Relaxed structures: Fddd TiSi2(010) on F-43m CuI(110)

5 cells of TiSi2(010) on 4 of CuI(110), with [001] along [1-10]; the film is strained by +0.2% and −0.5% in the plane and +0.3% along its normal. The learned potential PET-MAD placed the film on the substrate, for up to three pairs of terminations. DFT then relaxed up to 6 Å on each side of the interface, with the rest of the substrate held and the rest of the film rigid, and the same atoms of each slab alone.

The interface (36 Cu, 36 I, 60 Si and 30 Ti atoms), relaxed in r2SCAN+rVV10:
162
Lattice="-8.4643 0 0 -4.2321 -11.9703 0 0 0 44.8" pbc="T T F"
I -10.597 -10.539 7.29
I -6.365 -10.539 7.29
I -6.365 -4.554 7.29
I -2.132 -4.554 7.29
Cu -8.482 -11.303 8.481
Cu -4.25 -11.303 8.481
Cu -8.482 -5.318 8.481
Cu -4.25 -5.318 8.481
Cu -10.559 -9.253 9.472
Cu -6.327 -9.253 9.472
Cu -6.327 -3.268 9.472
Cu -2.095 -3.268 9.472
I -8.451 -7.624 9.604
I -4.219 -7.624 9.604
I -8.451 -1.639 9.604
I -4.219 -1.639 9.604
Cu -8.458 -6.029 11.605
Cu -4.226 -6.029 11.605
Cu -8.458 -0.044 11.605
Cu -4.226 -0.044 11.605
I -10.576 -10.522 11.727
I -6.344 -10.522 11.727
I -6.344 -4.537 11.727
I -2.112 -4.537 11.727
Cu -10.58 -8.978 13.801
Cu -6.348 -8.978 13.801
I -8.464 -7.481 13.801
I -4.232 -7.481 13.801
Cu -6.348 -2.993 13.801
Cu -2.116 -2.993 13.801
I -8.464 -1.496 13.801
I -4.232 -1.496 13.801
I -10.58 -10.474 15.917
I -6.348 -10.474 15.917
Cu -8.464 -5.985 15.917
Cu -4.232 -5.985 15.917
I -6.348 -4.489 15.917
I -2.116 -4.489 15.917
Cu -4.232 0 15.917
Cu 0 0 15.917
Cu -10.58 -8.978 18.033
Cu -6.348 -8.978 18.033
I -8.464 -7.481 18.033
I -4.232 -7.481 18.033
Cu -6.348 -2.993 18.033
Cu -2.116 -2.993 18.033
I -8.464 -1.496 18.033
I -4.232 -1.496 18.033
Cu -8.499 -11.91 20.104
I -6.335 -10.516 20.084
Cu -8.46 -5.952 20.13
Cu -4.254 -5.942 20.126
I -2.116 -4.473 20.127
I -10.632 -10.497 20.157
I -6.359 -4.453 20.162
Cu -8.474 -0.105 20.221
Cu -6.331 -8.857 22.092
I -8.551 -7.53 22.19
I -4.21 -7.471 22.214
Cu -2.046 -2.868 22.152
Cu -10.636 -9.02 22.293
I -4.229 -1.471 22.257
I -8.373 -1.492 22.378
Cu -6.265 -3.005 22.483
I -6.392 -10.625 23.94
I -6.465 -5.079 23.971
I -2.376 -4.442 24.212
Cu -10.003 -6.991 24.419
I -10.738 -10.155 24.639
Cu -4.843 -1.544 24.786
Cu -4.12 -6.504 24.958
Cu -4.322 -11.758 25.102
Si -5.038 -8.23 26.195
Si -8.58 -6.942 26.212
Si -5.225 -3.296 26.225
Si -8.759 -1.841 26.235
Si -8.245 -11.96 26.27
Ti -6.511 -10.233 26.732
Ti -6.559 -5.496 26.734
Ti -2.423 -3.078 26.73
Ti -10.845 -7.943 26.784
Ti -6.507 -0.729 26.784
Si -8.706 -4.272 27.383
Si -4.39 -11.439 27.513
Si -8.668 -9.094 27.489
Si -4.348 -6.522 27.635
Si -4.372 -1.835 27.889
Si -2.242 -0.656 27.88
Si -6.627 -7.887 28.039
Si -2.269 -5.441 28.018
Si -10.774 -10.264 28.129
Si -6.69 -3.147 28.085
Ti -8.674 -11.444 28.834
Ti -4.43 -9.045 28.75
Ti -8.677 -6.666 28.841
Ti -4.436 -4.263 28.79
Ti -8.675 -1.862 28.852
Si -6.539 -10.25 29.54
Si -10.787 -7.862 29.548
Si -2.314 -3.077 29.536
Si -6.567 -5.463 29.55
Si -6.552 -0.69 29.552
Si -4.424 -11.44 30.118
Si -8.664 -9.048 30.123
Si -8.669 -4.264 30.098
Si -4.443 -6.654 30.157
Si -4.439 -1.879 30.26
Ti -10.778 -10.252 30.849
Ti -6.547 -7.855 30.837
Ti -2.316 -5.465 30.818
Ti -2.312 -0.671 30.82
Ti -6.555 -3.074 30.852
Si -8.659 -11.443 31.596
Si -4.427 -9.049 31.596
Si -8.659 -6.655 31.596
Si -4.427 -4.261 31.596
Si -8.659 -1.867 31.596
Si -6.542 -10.247 32.219
Si -10.774 -7.853 32.219
Si -6.542 -5.459 32.219
Si -2.31 -3.065 32.219
Si -6.542 -0.671 32.219
Ti -4.426 -11.443 32.93
Ti -8.658 -9.049 32.93
Ti -4.426 -6.655 32.93
Ti -8.658 -4.261 32.93
Ti -4.426 -1.867 32.93
Si -10.774 -10.245 33.624
Si -6.542 -7.851 33.624
Si -2.31 -5.456 33.624
Si -6.542 -3.062 33.624
Si -2.31 -0.668 33.624
Si -8.654 -11.455 34.214
Si -4.422 -9.061 34.214
Si -8.654 -6.667 34.214
Si -4.422 -4.273 34.214
Si -8.654 -1.879 34.214
Ti -6.551 -10.245 34.97
Ti -10.783 -7.851 34.97
Ti -6.551 -5.457 34.97
Ti -2.318 -3.063 34.97
Ti -6.551 -0.669 34.97
Si -4.422 -11.436 35.772
Si -8.654 -9.042 35.772
Si -4.422 -6.648 35.772
Si -8.654 -4.254 35.772
Si -4.422 -1.86 35.772
Si -10.8 -10.318 36.122
Si -6.568 -7.924 36.122
Si -2.336 -5.53 36.122
Si -6.568 -3.136 36.122
Si -2.336 -0.742 36.122
Ti -8.614 -11.419 36.975
Ti -4.382 -9.025 36.975
Ti -8.614 -6.631 36.975
Ti -4.382 -4.237 36.975
Ti -8.614 -1.843 36.975
Si -6.06 -10.923 37.575
Si -10.292 -8.528 37.575
Si -6.06 -6.135 37.575
Si -1.828 -3.74 37.575
Si -6.06 -1.346 37.575

The strained slab of Fddd TiSi2(010) alone (60 Si and 30 Ti atoms), relaxed in r2SCAN+rVV10:
90
Lattice="-8.4643 0 0 -4.2321 -11.9703 0 0 0 25.6" pbc="T T F"
Si -8.32 -11.765 7.122
Si -4.087 -9.371 7.122
Si -8.319 -6.977 7.122
Si -4.087 -4.583 7.122
Si -8.319 -2.189 7.122
Ti -6.45 -10.207 7.722
Ti -10.682 -7.814 7.722
Ti -6.45 -5.419 7.722
Ti -2.218 -3.025 7.722
Ti -6.45 -0.631 7.722
Si -4.411 -11.524 8.366
Si -8.643 -9.13 8.366
Si -4.411 -6.736 8.366
Si -8.643 -4.342 8.366
Si -4.411 -1.948 8.366
Si -10.792 -10.202 8.867
Si -6.56 -7.808 8.867
Si -2.328 -5.413 8.867
Si -6.56 -3.019 8.867
Si -2.328 -0.625 8.867
Ti -8.682 -11.425 9.749
Ti -4.449 -9.031 9.749
Ti -8.682 -6.637 9.749
Ti -4.449 -4.243 9.749
Ti -8.682 -1.849 9.749
Si -6.545 -10.254 10.445
Si -10.777 -7.86 10.445
Si -6.545 -5.466 10.445
Si -2.312 -3.072 10.445
Si -6.545 -0.678 10.445
Si -4.435 -11.439 11.023
Si -8.667 -9.045 11.023
Si -4.435 -6.651 11.023
Si -8.667 -4.257 11.023
Si -4.435 -1.863 11.023
Ti -10.787 -10.241 11.718
Ti -6.555 -7.847 11.718
Ti -2.323 -5.453 11.718
Ti -6.555 -3.059 11.718
Ti -2.323 -0.665 11.718
Si -8.671 -11.439 12.493
Si -4.439 -9.045 12.493
Si -8.671 -6.651 12.493
Si -4.439 -4.257 12.493
Si -8.671 -1.863 12.493
Si -6.555 -10.243 13.116
Si -10.787 -7.849 13.116
Si -6.555 -5.455 13.116
Si -2.323 -3.061 13.116
Si -6.555 -0.667 13.116
Ti -4.439 -11.439 13.827
Ti -8.671 -9.045 13.827
Ti -4.439 -6.651 13.827
Ti -8.671 -4.256 13.827
Ti -4.439 -1.863 13.827
Si -10.787 -10.24 14.521
Si -6.554 -7.846 14.521
Si -2.322 -5.452 14.521
Si -6.554 -3.058 14.521
Si -2.322 -0.664 14.521
Si -8.667 -11.451 15.111
Si -4.434 -9.057 15.111
Si -8.667 -6.662 15.111
Si -4.434 -4.269 15.111
Si -8.667 -1.874 15.111
Ti -6.563 -10.241 15.866
Ti -10.795 -7.847 15.866
Ti -6.563 -5.453 15.866
Ti -2.331 -3.059 15.866
Ti -6.563 -0.665 15.866
Si -4.435 -11.432 16.669
Si -8.667 -9.038 16.669
Si -4.435 -6.644 16.669
Si -8.667 -4.25 16.669
Si -4.435 -1.855 16.669
Si -10.812 -10.314 17.019
Si -6.58 -7.92 17.019
Si -2.348 -5.526 17.019
Si -6.58 -3.132 17.019
Si -2.348 -0.738 17.019
Ti -8.627 -11.415 17.872
Ti -4.394 -9.021 17.872
Ti -8.627 -6.627 17.872
Ti -4.394 -4.233 17.872
Ti -8.627 -1.839 17.872
Si -6.073 -10.918 18.472
Si -10.305 -8.524 18.472
Si -6.073 -6.13 18.472
Si -1.841 -3.736 18.472
Si -6.073 -1.342 18.472
